Relaxed structures: Fm-3m HfO2(110) on P2/c InTaO4(010)

3 cells of HfO2(110) on 2 of InTaO4(010), with [001] along [100]; the film is strained by −2.5% and −4.9% in the plane and +3.5% along its normal. The learned potential PET-MAD placed the film on the substrate, for up to three pairs of terminations. DFT then relaxed up to 6 Å on each side of the interface, with the rest of the substrate held and the rest of the film rigid, and the same atoms of each slab alone.

The interface (33 Hf, 16 In, 130 O and 16 Ta atoms), relaxed in r2SCAN+rVV10:
195
Lattice="4.8373 0 0 0.2394 10.3214 0 0 0 56" pbc="T T F"
O 3.59 0.309 6.82
O 1.304 2.278 6.821
O 3.709 5.47 6.82
O 1.424 7.439 6.821
In 4.924 3.875 7.358
In 5.044 9.036 7.358
Ta 2.445 1.293 7.939
Ta 2.565 6.453 7.939
O 3.54 2.853 8.458
O 1.474 4.894 8.458
O 3.66 8.014 8.458
O 1.594 10.054 8.458
O 3.467 0.305 9.607
O 1.427 2.276 9.605
O 3.587 5.466 9.607
O 1.546 7.436 9.605
Ta 2.508 3.87 10.053
Ta 2.628 9.031 10.053
In 0.03 1.29 10.859
In 0.149 6.451 10.859
O 3.743 3.086 11.233
O 1.271 4.654 11.232
O 3.863 8.247 11.233
O 1.391 9.814 11.232
O 3.685 0.511 12.587
O 1.212 2.07 12.587
O 3.805 5.671 12.587
O 1.331 7.23 12.587
In 0.09 3.87 12.928
In 0.21 9.031 12.928
Ta 2.449 1.29 13.788
Ta 2.568 6.451 13.788
O 3.526 2.906 14.2
O 1.491 4.835 14.2
O 3.645 8.067 14.2
O 1.611 9.996 14.2
O 3.466 0.326 15.38
O 1.431 2.255 15.38
O 3.585 5.486 15.38
O 1.551 7.415 15.38
Ta 2.508 3.87 15.793
Ta 2.628 9.031 15.793
In 0.03 1.29 16.652
In 0.15 6.451 16.652
O 3.745 3.091 16.993
O 1.272 4.65 16.993
O 3.865 8.252 16.993
O 1.391 9.811 16.993
O 3.685 0.511 18.369
O 1.212 2.07 18.369
O 3.805 5.671 18.369
O 1.331 7.23 18.369
In 0.09 3.87 18.71
In 0.21 9.031 18.71
Ta 2.449 1.29 19.569
Ta 2.568 6.451 19.569
O 3.526 2.906 19.982
O 1.491 4.835 19.982
O 3.645 8.067 19.982
O 1.611 9.996 19.982
O 3.466 0.326 21.162
O 1.431 2.255 21.162
O 3.585 5.486 21.162
O 1.551 7.415 21.162
Ta 2.508 3.87 21.574
Ta 2.628 9.031 21.574
In 0.03 1.29 22.434
In 0.15 6.451 22.434
O 3.745 3.091 22.775
O 1.272 4.65 22.775
O 3.865 8.252 22.775
O 1.391 9.811 22.775
O 1.358 7.216 24.126
O 3.663 0.534 24.164
O 1.21 2.083 24.152
O 3.816 5.658 24.159
In 4.926 3.863 24.489
In 0.212 9.04 24.455
Ta 2.562 6.433 25.35
Ta 2.45 1.338 25.381
O 3.662 8.05 25.704
O 1.581 10.031 25.717
O 3.497 2.95 25.758
O 1.488 4.826 25.785
O 1.502 7.432 26.833
O 3.48 0.347 26.933
O 1.325 2.264 27.003
O 3.631 5.498 27.034
Ta 2.615 9.038 27.2
Ta 2.448 3.865 27.359
In 0.17 6.58 28.263
In 4.8 1.083 28.485
O 3.767 8.337 28.483
O 3.474 2.77 28.552
O 1.513 9.746 28.589
O 1.498 4.766 28.69
O 1.43 7.23 29.744
O 3.358 0.492 30.242
O 0.814 1.515 30.435
Hf 2.522 9.022 30.385
Hf 2.581 2.535 30.453
O 3.801 4.365 30.568
Hf 2.327 5.747 30.809
O 3.645 7.417 30.837
O 1.435 3.952 31.247
O 0.941 9.161 31.639
Hf 4.634 0.668 32.212
O 3.309 2.356 32.3
O 1.031 6.081 32.349
Hf 4.711 4.123 32.476
O 3.367 9.432 32.503
Hf 4.639 7.664 32.605
O 3.439 5.822 32.678
O 0.748 2.274 33.057
O 0.56 0.07 34.077
O 1.035 4.354 34.343
O 1.166 7.641 34.322
Hf 2.242 2.548 34.365
O 3.523 4.077 34.391
Hf 2.32 5.917 34.397
O 3.631 7.628 34.417
O 3.172 0.815 34.51
Hf 2.451 9.363 34.454
Hf 4.628 0.728 36.234
O 1.067 2.435 36.234
O 3.432 2.462 36.233
Hf 4.708 4.169 36.234
O 1.147 5.876 36.234
O 3.512 5.902 36.233
Hf 4.788 7.609 36.234
O 1.227 9.316 36.234
O 3.592 9.343 36.233
O 0.974 0.742 38.076
O 3.446 0.715 38.077
Hf 2.249 2.448 38.077
O 1.054 4.182 38.076
O 3.526 4.155 38.077
Hf 2.329 5.889 38.077
O 1.133 7.622 38.076
O 3.606 7.596 38.077
Hf 2.409 9.329 38.077
Hf 4.628 0.728 39.919
O 1.067 2.435 39.919
O 3.432 2.462 39.919
Hf 4.708 4.169 39.919
O 1.147 5.876 39.919
O 3.512 5.902 39.919
Hf 4.788 7.609 39.919
O 1.227 9.316 39.919
O 3.592 9.343 39.919
O 0.974 0.742 41.762
O 3.446 0.715 41.762
Hf 2.249 2.448 41.762
O 1.054 4.182 41.762
O 3.526 4.155 41.762
Hf 2.329 5.889 41.762
O 1.133 7.622 41.762
O 3.606 7.596 41.762
Hf 2.409 9.329 41.762
Hf 4.628 0.728 43.605
O 1.067 2.435 43.605
O 3.432 2.462 43.605
Hf 4.708 4.169 43.605
O 1.147 5.876 43.605
O 3.512 5.902 43.605
Hf 4.788 7.609 43.605
O 1.227 9.316 43.605
O 3.592 9.343 43.605
O 0.986 0.742 45.45
Hf 2.251 2.448 45.384
O 1.066 4.182 45.45
Hf 2.331 5.888 45.384
O 1.146 7.623 45.45
Hf 2.411 9.329 45.384
O 3.459 0.714 45.453
O 3.539 4.155 45.453
O 3.619 7.595 45.453
O 1.042 2.437 47.288
O 3.425 2.46 47.282
O 1.121 5.877 47.288
O 3.505 5.9 47.282
O 1.201 9.318 47.288
O 3.585 9.341 47.282
Hf 4.618 0.728 47.446
Hf 4.697 4.168 47.446
Hf 4.777 7.609 47.446
Hf 2.239 2.447 48.925
Hf 2.319 5.887 48.925
Hf 2.399 9.328 48.925
O 1.005 0.743 49.189
O 3.408 0.709 49.178
O 3.488 4.149 49.178
O 1.085 4.183 49.189
O 1.165 7.624 49.189
O 3.567 7.59 49.178

The strained slab of Fm-3m HfO2(110) alone (33 Hf and 66 O atoms), relaxed in r2SCAN+rVV10:
99
Lattice="4.8373 0 0 0.2394 10.3214 0 0 0 33.6" pbc="T T F"
O 2.767 0.708 7.152
O 0.807 4.134 7.758
O 0.881 7.66 7.754
O 3.177 4.141 7.857
O 3.251 7.599 7.855
Hf 1.983 2.356 8.022
Hf 2.135 9.412 8.009
O 0.565 0.743 8.127
Hf 1.99 5.886 8.091
Hf 4.424 4.137 9.441
Hf 4.498 7.641 9.438
O 3.26 2.247 9.609
O 3.422 9.553 9.592
O 0.796 5.878 9.72
O 3.202 5.896 9.726
O 0.899 2.575 9.881
O 1.058 9.167 9.877
Hf 4.64 0.719 9.974
O 3.632 4.077 11.505
O 3.727 7.667 11.499
O 1.029 0.733 11.628
O 3.457 0.711 11.715
Hf 2.225 2.505 11.666
Hf 2.323 5.875 11.7
Hf 2.383 9.256 11.674
O 1.176 4.226 11.789
O 1.27 7.567 11.805
Hf 4.608 0.725 13.495
O 1.047 2.432 13.495
O 3.412 2.459 13.494
Hf 4.687 4.166 13.495
O 1.127 5.873 13.495
O 3.492 5.899 13.494
Hf 4.767 7.606 13.495
O 1.206 9.313 13.495
O 3.571 9.34 13.494
O 0.953 0.739 15.337
O 3.426 0.712 15.338
Hf 2.229 2.446 15.338
O 1.033 4.179 15.337
O 3.505 4.153 15.338
Hf 2.309 5.886 15.338
O 1.113 7.62 15.337
O 3.585 7.593 15.338
Hf 2.388 9.326 15.338
Hf 4.608 0.725 17.181
O 1.047 2.432 17.181
O 3.412 2.459 17.18
Hf 4.687 4.166 17.181
O 1.127 5.873 17.181
O 3.492 5.899 17.18
Hf 4.767 7.606 17.181
O 1.206 9.313 17.181
O 3.571 9.34 17.18
O 0.953 0.739 19.023
O 3.426 0.712 19.023
Hf 2.229 2.446 19.023
O 1.033 4.179 19.023
O 3.505 4.153 19.023
Hf 2.309 5.886 19.023
O 1.113 7.62 19.023
O 3.585 7.593 19.023
Hf 2.388 9.326 19.023
Hf 4.608 0.725 20.866
O 1.047 2.432 20.866
O 3.412 2.459 20.866
Hf 4.687 4.166 20.866
O 1.127 5.873 20.866
O 3.492 5.899 20.866
Hf 4.767 7.606 20.866
O 1.206 9.313 20.866
O 3.571 9.34 20.866
Hf 2.231 2.445 22.646
Hf 2.311 5.886 22.646
Hf 2.391 9.326 22.646
O 0.966 0.739 22.711
O 3.438 0.711 22.714
O 1.046 4.18 22.711
O 3.518 4.152 22.714
O 1.125 7.62 22.711
O 3.598 7.592 22.714
O 1.021 2.434 24.549
O 3.405 2.457 24.544
O 1.101 5.875 24.549
O 3.485 5.898 24.544
O 1.181 9.315 24.549
O 3.565 9.338 24.544
Hf 4.597 0.725 24.707
Hf 4.677 4.165 24.707
Hf 4.757 7.606 24.707
Hf 2.219 2.444 26.186
Hf 2.299 5.884 26.186
Hf 2.379 9.325 26.186
O 3.387 0.706 26.439
O 3.467 4.146 26.439
O 3.547 7.587 26.439
O 0.984 0.74 26.45
O 1.064 4.18 26.45
O 1.144 7.621 26.45
